Relaxed structures from a DFT study of Hg on Zr's site in ZrO2 (P21/c)

They can include metastable forms and reference structures, such as a clean host or a free molecule. Learned potentials proposed many of the starting structures, and made any amorphous part.

A periodic cell (HgO96Zr47, charge -2), relaxed in HSE06:
144
Lattice="-4.2653 -10.3944 -5.2491 4.2653 -10.3944 5.2491 -11.1837 5.1972 5.2491" pbc="T T T"
Zr -3.363 -10.177 -3.722
O -4.924 -9.06 -2.737
O -4.455 -11.723 -2.504
O -4.469 -6.534 -2.499
O -2.613 -14.718 -1.829
O -7.752 -9.507 -1.826
O -2.612 -9.521 -1.819
O -2.618 -4.294 -1.836
Zr -6.039 -10.624 -1.524
Zr -6.051 -5.424 -1.523
Zr -3.8 -13.213 -1.099
Zr -8.966 -8.027 -1.097
Zr -3.802 -8.015 -1.092
O -2.054 -12.166 -0.872
O -2.084 -17.298 -0.79
O -7.267 -12.092 -0.787
O -12.39 -6.917 -0.804
O -7.248 -6.931 -0.801
O -2.092 -6.898 -0.816
O -0.208 -19.53 -0.12
O -5.394 -14.317 -0.124
O -0.222 -14.337 -0.117
O -10.547 -9.136 -0.107
O -5.372 -9.138 -0.122
O -0.234 -9.132 -0.14
O -5.375 -3.966 -0.112
O -10.553 -3.945 -0.114
O -0.223 -3.938 -0.121
O -4.942 -11.673 0.097
O -10.068 -6.469 0.107
O -4.92 -6.475 0.122
O -4.806 -1.368 0.259
O -3.052 -13.906 0.785
O -8.228 -8.69 0.795
O -3.046 -8.658 0.789
O -13.356 -3.468 0.813
O -8.235 -3.509 0.842
O -3.018 -3.525 0.783
Zr -1.329 -17.976 1.104
Zr -6.49 -12.777 1.097
Zr -1.335 -12.751 1.101
Zr -11.641 -7.58 1.094
Zr -6.503 -7.583 1.1
Zr -1.329 -7.564 1.102
Zr -11.637 -2.373 1.096
Zr -6.495 -2.381 1.09
Zr -1.345 -2.385 1.091
Zr -4.246 -15.372 1.523
Zr 0.889 -15.357 1.538
Zr -9.409 -10.183 1.536
Zr -4.238 -10.174 1.514
Zr 0.881 -10.189 1.536
Zr -9.416 -4.987 1.524
Zr -4.245 -4.973 1.518
Zr 0.893 -4.981 1.535
Zr -4.243 0.209 1.535
O -2.577 -11.301 1.621
O -2.538 -16.501 1.829
O -7.709 -11.3 1.834
O -12.82 -6.062 1.798
O -7.698 -6.093 1.83
O -2.538 -6.088 1.84
O -7.691 -0.88 1.828
O -2.516 -0.902 1.848
O -0.545 -8.935 2.448
O -5.83 -14.271 2.493
O -0.712 -14.281 2.514
O -10.982 -9.061 2.508
O -5.944 -9.054 2.479
O -10.976 -3.862 2.503
O -5.824 -3.869 2.507
O -0.666 -3.844 2.507
O -5.834 1.321 2.542
O -0.058 -11.81 2.629
O -5.368 -16.947 2.738
O -5.375 -11.741 2.732
O -10.51 -6.545 2.725
O -5.368 -6.525 2.742
O -10.518 -1.334 2.742
O -10.52 -11.731 2.755
O -0.203 -6.475 2.764
O -5.379 -1.33 2.788
O -3.532 -14.771 3.437
O -8.647 -14.704 3.434
O -8.667 -9.526 3.432
O -3.688 -9.455 3.366
O 1.685 -9.507 3.424
O -8.661 -4.327 3.433
O -3.496 -4.294 3.414
O -8.658 0.883 3.426
Zr -6.929 -15.812 3.714
Zr -12.082 -10.613 3.73
Zr -6.921 -10.603 3.71
Zr -12.079 -5.424 3.716
Zr -6.941 -5.412 3.721
Zr -1.783 -5.413 3.734
Zr -12.095 -0.207 3.714
Zr -6.938 -0.221 3.732
Hg -1.817 -10.54 3.78
Zr 0.418 -13.171 4.142
Zr -9.849 -8.015 4.15
Zr -4.718 -7.999 4.148
Zr -9.836 -13.205 4.157
Zr -4.68 -13.219 4.165
Zr 0.473 -8.022 4.156
Zr -9.85 -2.825 4.152
Zr -4.702 -2.817 4.151
Zr -9.843 2.379 4.152
O 2.187 -12.112 4.447
O -8.126 -6.923 4.439
O -8.137 -1.714 4.45
O -2.981 -12.286 4.48
O -8.125 -12.106 4.453
O -2.98 -6.898 4.466
O -6.277 -9.126 5.138
O -6.272 -3.924 5.125
O -1.021 -9.021 5.257
O -10.944 -6.449 5.318
O -10.943 -11.657 5.375
O -5.803 -11.652 5.366
O -5.829 -6.435 5.38
O -0.646 -6.429 5.37
O -10.95 -1.261 5.37
O -5.818 -1.265 5.387
O -10.943 3.93 5.373
O -9.095 -8.67 6.048
O 1.294 -8.733 6.039
O -9.081 -3.49 6.033
O -3.944 -3.49 6.046
O -3.944 -8.672 6.056
O -9.09 1.718 6.054
Zr -2.208 -7.589 6.347
Zr -7.388 -2.388 6.348
Zr -7.382 -7.569 6.35
Zr -5.13 -10.168 6.77
Zr -5.134 -4.977 6.781
O -8.571 -11.266 7.067
O -8.53 -6.054 7.059
O -3.427 -6.075 7.08
O -8.572 -0.888 7.076
O -6.709 -9.053 7.754
O -6.696 -3.856 7.756
O -6.232 -6.535 8.003
Zr -7.814 -5.418 8.973

A periodic cell (HgO96Zr47, charge -2), relaxed in DD-r2SCAN (20.6% exact exchange):
144
Lattice="-4.2734 -10.3983 -5.2344 4.2734 -10.3983 5.2344 -11.1317 5.1992 5.2344" pbc="T T T"
Zr -3.366 -10.185 -3.711
O -4.925 -9.06 -2.724
O -4.443 -11.73 -2.504
O -4.457 -6.537 -2.499
O -2.63 -14.75 -1.8
O -2.63 -9.552 -1.787
O -7.755 -9.537 -1.798
O -2.631 -4.32 -1.81
Zr -6.025 -10.621 -1.52
Zr -6.038 -5.419 -1.518
Zr -3.791 -13.211 -1.095
Zr -8.944 -8.024 -1.095
Zr -3.795 -8.011 -1.088
O -2.029 -12.2 -0.894
O -2.059 -17.33 -0.81
O -7.228 -12.123 -0.808
O -7.208 -6.961 -0.823
O -12.338 -6.945 -0.824
O -2.067 -6.928 -0.836
O -0.214 -19.538 -0.113
O -5.383 -14.325 -0.116
O -0.228 -14.342 -0.109
O -10.522 -9.142 -0.101
O -5.363 -9.143 -0.116
O -0.24 -9.137 -0.131
O -5.363 -3.97 -0.103
O -10.528 -3.947 -0.107
O -0.227 -3.941 -0.114
O -4.917 -11.674 0.092
O -10.03 -6.467 0.101
O -4.897 -6.473 0.114
O -4.785 -1.36 0.246
O -3.058 -13.878 0.81
O -8.218 -8.664 0.815
O -3.057 -8.627 0.816
O -3.021 -3.5 0.805
O -13.331 -3.443 0.833
O -8.229 -3.474 0.864
Zr -1.316 -17.986 1.101
Zr -6.464 -12.786 1.094
Zr -1.323 -12.76 1.1
Zr -11.6 -7.586 1.092
Zr -6.476 -7.589 1.095
Zr -1.317 -7.572 1.1
Zr -11.595 -2.378 1.093
Zr -6.469 -2.384 1.083
Zr -1.333 -2.389 1.089
Zr -4.228 -15.383 1.52
Zr 0.894 -15.368 1.533
Zr -9.375 -10.19 1.531
Zr -4.216 -10.184 1.511
Zr 0.882 -10.196 1.534
Zr -9.382 -4.991 1.519
Zr -4.227 -4.98 1.515
Zr 0.898 -4.986 1.531
Zr -4.225 0.206 1.529
O -2.529 -11.263 1.583
O -2.502 -16.476 1.801
O -7.66 -11.276 1.806
O -7.647 -6.065 1.8
O -2.501 -6.061 1.811
O -12.756 -6.037 1.772
O -7.64 -0.852 1.796
O -2.482 -0.875 1.821
O -5.809 -14.273 2.493
O -0.703 -14.282 2.514
O -10.945 -9.061 2.508
O -5.922 -9.049 2.478
O -0.544 -8.938 2.452
O -10.941 -3.86 2.503
O -5.803 -3.864 2.505
O -0.66 -3.844 2.507
O -5.813 1.326 2.54
O -0.044 -11.817 2.62
O -5.334 -16.955 2.723
O -10.47 -11.737 2.74
O -5.341 -11.749 2.715
O -10.46 -6.548 2.712
O -5.332 -6.528 2.727
O -0.182 -6.481 2.749
O -10.467 -1.335 2.727
O -5.344 -1.331 2.771
O -8.626 -14.736 3.446
O -8.644 -9.554 3.444
O -3.697 -9.508 3.392
O 1.676 -9.535 3.436
O -8.64 -4.354 3.445
O -3.49 -4.323 3.43
O -8.636 0.858 3.438
O -3.529 -14.806 3.454
Zr -6.891 -15.812 3.704
Zr -12.03 -10.61 3.721
Zr -6.883 -10.6 3.699
Zr -12.028 -5.421 3.71
Zr -6.903 -5.408 3.709
Zr -1.759 -5.41 3.722
Zr -12.041 -0.202 3.704
Zr -6.9 -0.216 3.72
Hg -1.798 -10.539 3.772
Zr -9.791 -13.204 4.145
Zr 0.435 -13.172 4.131
Zr -9.803 -8.012 4.138
Zr -4.687 -8 4.135
Zr 0.486 -8.018 4.145
Zr -9.805 -2.821 4.141
Zr -4.672 -2.811 4.139
Zr -9.798 2.386 4.14
Zr -4.649 -13.217 4.151
O -2.926 -12.323 4.434
O -8.063 -12.135 4.418
O 2.218 -12.141 4.414
O -8.065 -6.949 4.404
O -2.931 -6.934 4.425
O -8.076 -1.741 4.414
O -6.247 -9.131 5.13
O -6.239 -3.928 5.117
O -1.002 -9.028 5.245
O -5.755 -11.653 5.343
O -10.883 -6.449 5.299
O -0.614 -6.43 5.349
O -10.888 -1.259 5.348
O -10.88 -11.657 5.353
O -5.782 -6.436 5.357
O -5.771 -1.262 5.364
O -10.882 3.936 5.351
O 1.296 -8.706 6.047
O -9.048 -3.465 6.038
O -9.061 -8.648 6.051
O -3.927 -8.647 6.062
O -3.927 -3.463 6.051
O -9.058 1.747 6.06
Zr -7.334 -7.575 6.332
Zr -2.176 -7.597 6.329
Zr -7.339 -2.393 6.331
Zr -5.09 -10.176 6.75
Zr -5.094 -4.983 6.761
O -8.498 -11.245 7.026
O -8.463 -6.032 7.019
O -3.369 -6.049 7.036
O -8.499 -0.86 7.033
O -6.665 -9.053 7.739
O -6.653 -3.854 7.74
O -6.175 -6.539 7.972
Zr -7.755 -5.414 8.947

A periodic cell (HgO96Zr47, charge -2), relaxed in r2SCAN:
144
Lattice="-4.2817 -10.4501 -5.2588 4.2817 -10.4501 5.2588 -11.1779 5.2251 5.2588" pbc="T T T"
Zr -3.376 -10.231 -3.731
O -4.942 -9.104 -2.737
O -4.452 -11.789 -2.514
O -4.466 -6.57 -2.509
O -2.636 -14.826 -1.804
O -7.781 -9.588 -1.801
O -2.637 -9.602 -1.791
O -2.639 -4.344 -1.813
Zr -6.042 -10.679 -1.525
Zr -6.056 -5.451 -1.523
Zr -3.805 -13.282 -1.103
Zr -8.976 -8.068 -1.102
Zr -3.809 -8.055 -1.096
O -2.036 -12.262 -0.902
O -2.064 -17.419 -0.818
O -7.252 -12.187 -0.817
O -12.381 -6.982 -0.832
O -7.232 -7 -0.832
O -2.074 -6.966 -0.844
O -0.218 -19.636 -0.114
O -5.405 -14.397 -0.118
O -0.232 -14.414 -0.11
O -10.563 -9.188 -0.103
O -5.385 -9.19 -0.117
O -0.243 -9.183 -0.132
O -10.57 -3.968 -0.109
O -5.385 -3.991 -0.104
O -0.231 -3.962 -0.115
O -4.931 -11.732 0.094
O -10.062 -6.499 0.102
O -4.911 -6.505 0.116
O -4.799 -1.366 0.248
O -3.07 -13.944 0.819
O -8.249 -8.704 0.824
O -3.069 -8.668 0.825
O -13.38 -3.457 0.842
O -3.034 -3.514 0.814
O -8.26 -3.487 0.873
Zr -1.32 -18.071 1.109
Zr -6.487 -12.846 1.101
Zr -1.326 -12.819 1.105
Zr -11.641 -7.619 1.099
Zr -6.499 -7.622 1.103
Zr -1.322 -7.604 1.107
Zr -11.636 -2.385 1.1
Zr -6.492 -2.392 1.091
Zr -1.337 -2.397 1.096
Zr -4.246 -15.455 1.526
Zr 0.894 -15.439 1.539
Zr -9.412 -10.237 1.536
Zr -4.236 -10.23 1.514
Zr 0.882 -10.242 1.538
Zr -9.419 -5.011 1.524
Zr -4.246 -5.001 1.52
Zr 0.898 -5.007 1.536
Zr -4.243 0.211 1.536
O -2.54 -11.316 1.586
O -2.513 -16.555 1.805
O -7.688 -11.329 1.808
O -12.804 -6.064 1.777
O -7.677 -6.092 1.803
O -2.512 -6.088 1.815
O -7.669 -0.853 1.799
O -2.492 -0.876 1.824
O -0.713 -14.352 2.526
O -5.837 -14.343 2.504
O -10.99 -9.105 2.518
O -5.949 -9.093 2.489
O -0.553 -8.983 2.462
O -10.987 -3.878 2.514
O -5.831 -3.883 2.515
O -0.669 -3.863 2.518
O -0.04 -11.877 2.631
O -5.841 1.333 2.55
O -5.353 -17.041 2.737
O -5.36 -11.809 2.728
O -10.497 -6.581 2.725
O -5.352 -6.561 2.741
O -10.504 -1.343 2.741
O -10.507 -11.796 2.754
O -0.183 -6.514 2.763
O -5.363 -1.338 2.784
O -3.718 -9.562 3.413
O -3.548 -14.885 3.475
O -8.661 -14.812 3.467
O -8.678 -9.604 3.464
O 1.677 -9.585 3.457
O -8.675 -4.378 3.465
O -3.508 -4.348 3.451
O -8.671 0.859 3.458
Zr -6.919 -15.895 3.723
Zr -12.074 -10.667 3.74
Zr -6.909 -10.657 3.719
Zr -12.074 -5.452 3.728
Zr -6.931 -5.438 3.729
Zr -1.769 -5.442 3.742
Zr -12.087 -0.207 3.723
Zr -6.928 -0.221 3.74
Hg -1.808 -10.596 3.791
Zr 0.428 -13.242 4.148
Zr -9.833 -13.274 4.162
Zr -4.674 -13.287 4.168
Zr -9.845 -8.057 4.154
Zr 0.482 -8.062 4.162
Zr -4.712 -8.043 4.153
Zr -9.847 -2.839 4.158
Zr -4.696 -2.83 4.156
Zr -9.841 2.394 4.158
O -2.94 -12.394 4.449
O -8.098 -12.198 4.434
O 2.22 -12.204 4.43
O -8.1 -6.986 4.42
O -2.947 -6.972 4.441
O -8.11 -1.753 4.429
O -6.272 -3.948 5.14
O -6.28 -9.177 5.153
O -1.015 -9.07 5.269
O -10.924 -6.48 5.324
O -10.922 -11.713 5.379
O -5.779 -11.711 5.369
O -5.806 -6.467 5.384
O -0.619 -6.461 5.375
O -10.93 -1.264 5.374
O -5.795 -1.267 5.39
O -10.924 3.957 5.377
O -9.101 -8.688 6.084
O -3.949 -8.687 6.095
O 1.293 -8.746 6.081
O -9.088 -3.479 6.07
O -3.95 -3.477 6.084
O -9.098 1.758 6.093
Zr -7.366 -7.609 6.364
Zr -2.19 -7.63 6.361
Zr -7.371 -2.4 6.362
Zr -5.118 -10.222 6.779
Zr -5.123 -5.003 6.79
O -8.502 -6.059 7.047
O -8.538 -11.298 7.054
O -3.39 -6.075 7.064
O -8.538 -0.861 7.062
O -6.702 -9.097 7.774
O -6.69 -3.872 7.775
O -6.204 -6.572 8.011
Zr -7.793 -5.446 8.991
